Relaxed structures: P212121 BaSiO3(001) on P63/mmc MoSe2(0001)

3 cells of BaSiO3(001) on 8 of MoSe2(0001), with [010] along [1-100]; the film is strained by +2.8% and −3.4% in the plane and +0.3% along its normal. The learned potential PET-MAD placed the film on the substrate, for up to three pairs of terminations. DFT then relaxed up to 6 Å on each side of the interface, with the rest of the substrate held and the rest of the film rigid, and the same atoms of each slab alone.

The interface (18 Ba, 32 Mo, 54 O, 64 Se and 18 Si atoms), relaxed in r2SCAN+rVV10:
186
Lattice="0 5.733 0 -13.2399 0 0 0 0 56" pbc="T T F"
Se -11.58 0.955 6.781
Se -8.27 0.955 6.781
Se -4.96 0.955 6.781
Se -1.65 0.955 6.781
Se -13.235 3.822 6.781
Se -9.925 3.822 6.781
Se -6.615 3.822 6.781
Se -3.305 3.822 6.781
Mo -13.237 1.91 8.435
Mo -9.927 1.91 8.435
Mo -6.617 1.91 8.435
Mo -3.307 1.91 8.435
Mo -11.582 4.777 8.435
Mo -8.272 4.777 8.435
Mo -4.962 4.777 8.435
Mo -1.652 4.777 8.435
Se -11.582 0.954 10.084
Se -8.272 0.954 10.084
Se -4.962 0.954 10.084
Se -1.653 0.954 10.084
Se -13.237 3.821 10.084
Se -9.928 3.821 10.084
Se -6.617 3.821 10.084
Se -3.307 3.821 10.084
Se -9.93 1.911 13.369
Se -6.62 1.911 13.369
Se -3.31 1.911 13.369
Se 0 1.911 13.369
Se -11.585 4.777 13.369
Se -8.275 4.777 13.369
Se -4.965 4.777 13.369
Se -1.655 4.777 13.369
Mo -11.585 0.956 15.028
Mo -8.275 0.956 15.028
Mo -4.965 0.956 15.028
Mo -1.655 0.956 15.028
Mo -9.93 3.822 15.028
Mo -6.62 3.822 15.028
Mo -3.31 3.822 15.028
Mo 0 3.822 15.028
Se -9.93 1.911 16.688
Se -6.62 1.911 16.688
Se -3.31 1.911 16.688
Se 0 1.911 16.688
Se -11.585 4.777 16.688
Se -8.275 4.777 16.688
Se -4.965 4.777 16.688
Se -1.655 4.777 16.688
Se -11.585 0.956 19.932
Se -8.275 0.956 19.932
Se -4.965 0.956 19.932
Se -1.655 0.956 19.932
Se -9.93 3.822 19.932
Se -6.62 3.822 19.932
Se -3.31 3.822 19.932
Se 0 3.822 19.932
Mo -9.93 1.911 21.591
Mo -6.62 1.911 21.591
Mo -3.31 1.911 21.591
Mo 0 1.911 21.591
Mo -11.585 4.777 21.591
Mo -8.275 4.777 21.591
Mo -4.965 4.777 21.591
Mo -1.655 4.777 21.591
Se -11.585 0.956 23.25
Se -8.275 0.956 23.25
Se -4.965 0.956 23.25
Se -1.655 0.956 23.25
Se -9.93 3.822 23.25
Se -6.62 3.822 23.25
Se -3.31 3.822 23.25
Se 0 3.822 23.25
Se -9.928 1.877 26.492
Se -6.619 1.873 26.486
Se -3.309 1.875 26.491
Se 0 1.879 26.496
Se -11.583 4.739 26.494
Se -8.272 4.729 26.499
Se -4.964 4.726 26.5
Se -1.656 4.738 26.497
Mo -11.581 0.913 28.146
Mo -8.269 0.912 28.14
Mo -4.967 0.911 28.138
Mo -1.659 0.913 28.147
Mo -13.238 3.795 28.155
Mo -9.933 3.787 28.158
Mo -6.62 3.773 28.161
Mo -3.305 3.782 28.161
Se -13.238 1.879 29.786
Se -9.927 1.87 29.792
Se -6.618 1.858 29.802
Se -3.312 1.865 29.798
Se -11.584 4.745 29.821
Se -8.274 4.736 29.817
Se -4.964 4.734 29.816
Se -1.653 4.742 29.822
O -11.163 2.607 32.728
O -6.739 2.618 32.747
O -2.305 2.618 32.73
Ba -9.006 1 33.079
Ba -4.6 1.007 33.056
Ba -0.185 0.981 33.11
O -11.159 5.299 33.567
O -6.752 5.311 33.568
O -2.358 5.306 33.572
Si -11.461 3.738 33.809
Si -2.633 3.74 33.811
Si -7.047 3.751 33.821
O -4.259 3.628 34.18
O -13.086 3.657 34.191
O -8.673 3.657 34.191
O -10.884 3.315 35.331
O -6.468 3.336 35.342
O -2.056 3.325 35.335
Si -9.269 3.164 35.663
Si -4.853 3.16 35.661
Si -0.441 3.17 35.666
O -8.97 1.595 35.872
O -4.568 1.589 35.873
O -0.146 1.6 35.879
Ba -11.22 0.167 36.538
Ba -6.808 0.168 36.538
Ba -2.401 0.169 36.537
O -8.943 4.186 36.856
O -4.513 4.181 36.85
O -0.111 4.192 36.856
O -11.059 1.336 38.887
O -6.646 1.336 38.887
O -2.233 1.336 38.887
Ba -13.204 3.051 39.205
Ba -8.79 3.051 39.205
Ba -4.377 3.051 39.205
O -11.041 4.46 39.794
O -6.628 4.46 39.794
O -2.215 4.46 39.794
Si -10.755 0.285 40.06
Si -6.341 0.285 40.06
Si -1.928 0.285 40.06
O -9.144 0.423 40.426
O -4.731 0.423 40.426
O -0.317 0.423 40.426
O -11.351 0.756 41.541
O -6.937 0.756 41.541
O -2.524 0.756 41.541
Si -12.962 0.892 41.908
Si -8.548 0.892 41.908
Si -4.135 0.892 41.908
O -8.836 2.449 42.176
O -4.423 2.449 42.176
O -0.01 2.449 42.176
Ba -10.998 3.859 42.764
Ba -6.585 3.859 42.764
Ba -2.172 3.859 42.764
O -8.852 5.572 43.079
O -4.438 5.572 43.079
O -0.025 5.572 43.079
O -11.113 2.726 45.111
O -6.7 2.726 45.111
O -2.286 2.726 45.111
Ba -9.002 0.99 45.448
Ba -4.589 0.99 45.448
Ba -0.175 0.99 45.448
O -11.166 5.303 46.114
O -6.753 5.303 46.114
O -2.339 5.303 46.114
Si -11.453 3.729 46.313
Si -7.04 3.729 46.313
Si -2.627 3.729 46.313
O -13.067 3.554 46.628
O -8.654 3.554 46.628
O -4.241 3.554 46.628
O -10.858 3.243 47.785
O -6.445 3.243 47.785
O -2.032 3.243 47.785
Si -9.231 3.171 48.163
Si -4.817 3.171 48.163
Si -0.404 3.171 48.163
O -8.938 1.618 48.447
O -4.524 1.618 48.447
O -0.111 1.618 48.447
Ba -11.202 0.153 48.926
Ba -6.789 0.153 48.926
Ba -2.376 0.153 48.926
O -8.929 4.335 49.204
O -4.516 4.335 49.204
O -0.102 4.335 49.204

The strained slab of P212121 BaSiO3(001) alone (18 Ba, 54 O and 18 Si atoms), relaxed in r2SCAN+rVV10:
90
Lattice="0 5.733 0 -13.2399 0 0 0 0 30.24" pbc="T T F"
O -11.156 2.547 6.89
O -6.743 2.547 6.89
O -2.329 2.548 6.889
Ba -9.01 0.978 7.199
Ba -4.596 0.978 7.199
Ba -0.183 0.978 7.199
O -11.166 5.257 7.672
O -6.752 5.256 7.672
O -2.339 5.257 7.673
Si -11.459 3.7 7.944
Si -7.045 3.7 7.944
Si -2.632 3.7 7.944
O -13.086 3.619 8.322
O -8.672 3.619 8.322
O -4.259 3.619 8.322
O -10.883 3.306 9.474
O -6.469 3.306 9.474
O -2.056 3.305 9.474
Si -9.268 3.133 9.795
Si -4.855 3.133 9.795
Si -0.441 3.133 9.795
O -8.98 1.559 9.992
O -4.567 1.559 9.993
O -0.153 1.559 9.993
Ba -11.229 0.134 10.663
Ba -6.816 0.134 10.663
Ba -2.402 0.134 10.663
O -8.932 4.145 10.993
O -4.519 4.145 10.993
O -0.106 4.145 10.993
O -11.079 1.294 13.024
O -6.666 1.294 13.024
O -2.252 1.294 13.024
Ba -13.223 3.009 13.341
Ba -8.81 3.009 13.341
Ba -4.397 3.009 13.341
O -11.061 4.418 13.931
O -6.647 4.418 13.931
O -2.234 4.418 13.931
Si -10.774 0.242 14.196
Si -6.361 0.242 14.196
Si -1.948 0.242 14.196
O -9.163 0.381 14.563
O -4.75 0.381 14.563
O -0.337 0.381 14.563
O -11.37 0.714 15.678
O -6.957 0.714 15.678
O -2.544 0.714 15.678
Si -12.981 0.85 16.045
Si -8.568 0.85 16.045
Si -4.155 0.85 16.045
O -8.856 2.407 16.313
O -4.442 2.407 16.313
O -0.029 2.407 16.313
Ba -11.018 3.816 16.9
Ba -6.604 3.816 16.9
Ba -2.191 3.816 16.9
O -8.871 5.529 17.216
O -4.458 5.529 17.216
O -0.045 5.529 17.216
O -11.133 2.683 19.247
O -6.719 2.683 19.247
O -2.306 2.683 19.247
Ba -9.021 0.948 19.585
Ba -4.608 0.948 19.585
Ba -0.195 0.948 19.585
O -11.185 5.261 20.25
O -6.772 5.261 20.25
O -2.359 5.261 20.25
Si -11.473 3.687 20.449
Si -7.059 3.687 20.449
Si -2.646 3.687 20.449
O -13.087 3.511 20.764
O -8.673 3.511 20.764
O -4.26 3.511 20.764
O -10.878 3.201 21.921
O -6.465 3.201 21.921
O -2.051 3.201 21.921
Si -9.25 3.129 22.3
Si -4.837 3.129 22.3
Si -0.424 3.129 22.3
O -8.957 1.575 22.584
O -4.544 1.575 22.584
O -0.131 1.575 22.584
Ba -11.222 0.111 23.062
Ba -6.809 0.111 23.062
Ba -2.395 0.111 23.062
O -8.948 4.293 23.34
O -4.535 4.293 23.34
O -0.122 4.293 23.34
